Relaxed surfaces of FeCrNi2O5 (C2/m)

Miller indices refer to the conventional cell with roughly a = 20.9 Å, b = 3.0 Å, c = 5.9 Å, beta = 98.2°. A slab's termination, or an adsorbate's site, needn't be the most stable one. Unless it was free, the lattice is the bulk crystal's, which may come from another functional.

A (100) slab (4 Cr, 4 Fe, 8 Ni and 20 O atoms), relaxed in r2SCAN+U with the first 8 atoms held:
36
Lattice="5.8793 0 0 -0.0012 5.981 0 0 0 22.6898" pbc="T T F"
Fe 4.41 0.007 10.28
Fe 4.41 2.998 10.28
Cr 1.467 1.492 11.224
Cr 1.467 4.482 11.224
O 0.141 0.005 11.289
O 2.797 0.006 11.28
O 0.14 2.996 11.289
O 2.797 2.997 11.28
O 3.125 0.001 7.158
O 5.693 0.001 7.157
O 3.124 2.991 7.158
O 5.692 2.992 7.157
Cr 4.408 1.516 7.318
Cr 4.408 4.506 7.318
Fe 1.468 2.987 8.093
Fe 1.468 5.978 8.093
O 1.467 1.497 9.219
O 4.41 1.495 9.207
O 1.466 4.487 9.219
O 4.409 4.485 9.207
O 1.47 1.513 13.236
O 1.47 4.504 13.236
Ni 2.996 0.015 13.343
Ni 5.823 0.015 13.346
Ni 2.995 3.005 13.343
Ni 5.823 3.005 13.346
O 4.409 1.513 13.426
O 4.408 4.503 13.426
O 0.022 0.006 15.415
O 2.918 0.007 15.414
Ni 1.47 1.499 15.373
Ni 4.409 1.498 15.419
O 0.021 2.997 15.415
O 2.917 2.997 15.414
Ni 1.469 4.489 15.373
Ni 4.408 4.489 15.419

A (100) slab (4 Cr, 4 Fe, 8 Ni and 20 O atoms), relaxed in r2SCAN+U:
36
Lattice="5.8793 0 0 -0.0012 5.981 0 0 0 22.7349" pbc="T T F"
O 5.859 2.946 7.054
O 5.859 5.936 7.054
Ni 1.367 1.455 7.26
Ni 4.473 1.454 7.259
Ni 1.366 4.445 7.26
Ni 4.473 4.445 7.259
O 2.92 2.953 7.373
O 2.919 5.944 7.373
O 1.587 1.465 9.283
O 4.255 1.465 9.282
Cr 2.921 2.967 9.341
O 1.586 4.455 9.283
O 4.255 4.456 9.282
Cr 2.92 5.957 9.341
Fe 5.861 1.463 10.302
Fe 5.86 4.454 10.302
O 2.923 2.968 11.349
O 2.923 5.959 11.349
O 5.861 2.964 11.386
O 5.861 5.955 11.386
Fe 2.925 1.479 12.433
Fe 2.924 4.469 12.433
Cr 5.864 2.966 13.394
Cr 5.863 5.956 13.394
O 1.319 1.477 13.452
O 4.53 1.477 13.452
O 1.319 4.468 13.452
O 4.529 4.467 13.452
O 5.865 2.979 15.362
O 5.864 5.97 15.362
Ni 1.539 1.487 15.475
Ni 4.312 1.488 15.476
Ni 1.539 4.478 15.475
Ni 4.311 4.478 15.476
O 2.925 2.987 15.681
O 2.925 5.977 15.681
